Relaxed structures: V2W7

In V2W7, one W atom in 28 (next to 1 V and 7 W) was replaced by Mo or Re. All runs used one cell of 36 atoms, in which the atoms and the lattice relaxed.

Mo substituting for W (next to 1 V and 7 W) in V2W7 (P-3m1), 1 in 28, relaxed in r2SCAN:
{"group": "P3m1", "cell": {"a": 8.841, "c": 8.13}, "sites": [["Mo", "1a", 0, 0, 0.4436], ["V", "1a", 0, 0, 0.7782], ["V", "1b", "1/3", "2/3", 0.2215], ["V", "3d", 0.3336, 0.1668, 0.2212], ["V", "3d", 0.5, 0.0001, 0.7785], ["W", "1a", 0, 0, 0.1121], ["W", "1b", "1/3", "2/3", 0.5565], ["W", "1b", "1/3", "2/3", 0.8886], ["W", "1c", "2/3", "1/3", 0.3318], ["W", "1c", "2/3", "1/3", 0.6679], ["W", "1c", "2/3", "1/3", 0.9999], ["W", "3d", 0.0001, 0.5, 0.1116], ["W", "3d", 0.1664, 0.3328, 0.3321], ["W", "3d", 0.1666, 0.3332, 0.0001], ["W", "3d", 0.1668, 0.3337, 0.6683], ["W", "3d", 0.333, 0.1665, 0.5564], ["W", "3d", 0.3332, 0.1666, 0.8884], ["W", "3d", 0.5, 0, 0.4434]]}

Mo substituting for W (next to 1 V and 7 W) in V2W7 (P-3m1), 1 in 28, relaxed in PBEsol:
{"group": "P3m1", "cell": {"a": 8.798, "c": 8.088}, "sites": [["Mo", "1c", "2/3", "1/3", 0.4438], ["V", "1a", 0, 0, 0.2216], ["V", "1c", "2/3", "1/3", 0.7781], ["V", "3d", 0.0002, 0.5001, 0.2213], ["V", "3d", 0.1667, 0.3334, 0.7784], ["W", "1a", 0, 0, 0.5563], ["W", "1a", 0, 0, 0.8886], ["W", "1b", "1/3", "2/3", 0.3316], ["W", "1b", "1/3", "2/3", 0.6681], ["W", "1b", "1/3", "2/3", 0.9999], ["W", "1c", "2/3", "1/3", 0.1121], ["W", "3d", 0.1666, 0.3333, 0.1115], ["W", "3d", 0.1667, 0.3333, 0.4436], ["W", "3d", 0.3331, 0.1666, 0.6685], ["W", "3d", 0.3335, 0.1667, 0.0001], ["W", "3d", 0.3339, 0.167, 0.3319], ["W", "3d", 0.5001, 0.0001, 0.8884], ["W", "3d", 0.5002, 0.0005, 0.5562]]}

Re substituting for W (next to 1 V and 7 W) in V2W7 (P-3m1), 1 in 28, relaxed in r2SCAN:
{"group": "P3m1", "cell": {"a": 8.832, "c": 8.133}, "sites": [["Re", "1a", 0, 0, 0.4438], ["V", "1a", 0, 0, 0.7771], ["V", "1b", "1/3", "2/3", 0.221], ["V", "3d", 0.3329, 0.1665, 0.2218], ["V", "3d", 0.5001, 0.0002, 0.7783], ["W", "1a", 0, 0, 0.113], ["W", "1b", "1/3", "2/3", 0.556], ["W", "1b", "1/3", "2/3", 0.8882], ["W", "1c", "2/3", "1/3", 0.0003], ["W", "1c", "2/3", "1/3", 0.3322], ["W", "1c", "2/3", "1/3", 0.6684], ["W", "3d", 0.0003, 0.5002, 0.1117], ["W", "3d", 0.166, 0.332, 0.3323], ["W", "3d", 0.1665, 0.3329, 0], ["W", "3d", 0.1665, 0.333, 0.6679], ["W", "3d", 0.3326, 0.1663, 0.5561], ["W", "3d", 0.3329, 0.1664, 0.8885], ["W", "3d", 0.5, 0, 0.4435]]}

Re substituting for W (next to 1 V and 7 W) in V2W7 (P-3m1), 1 in 28, relaxed in PBEsol:
{"group": "P3m1", "cell": {"a": 8.788, "c": 8.094}, "sites": [["Re", "1a", 0, 0, 0.556], ["V", "1a", 0, 0, 0.2228], ["V", "1b", "1/3", "2/3", 0.7789], ["V", "3d", 0.3329, 0.1664, 0.7781], ["V", "3d", 0.5001, 0.0002, 0.2218], ["W", "1a", 0, 0, 0.8871], ["W", "1b", "1/3", "2/3", 0.1118], ["W", "1b", "1/3", "2/3", 0.4442], ["W", "1c", "2/3", "1/3", 0.3314], ["W", "1c", "2/3", "1/3", 0.668], ["W", "1c", "2/3", "1/3", 0.9997], ["W", "3d", 0, 0.5, 0.5564], ["W", "3d", 0.0003, 0.5002, 0.8883], ["W", "3d", 0.1661, 0.3321, 0.668], ["W", "3d", 0.1665, 0.3329, 0.0001], ["W", "3d", 0.1665, 0.3329, 0.3319], ["W", "3d", 0.3326, 0.1663, 0.4441], ["W", "3d", 0.3329, 0.1664, 0.1115]]}
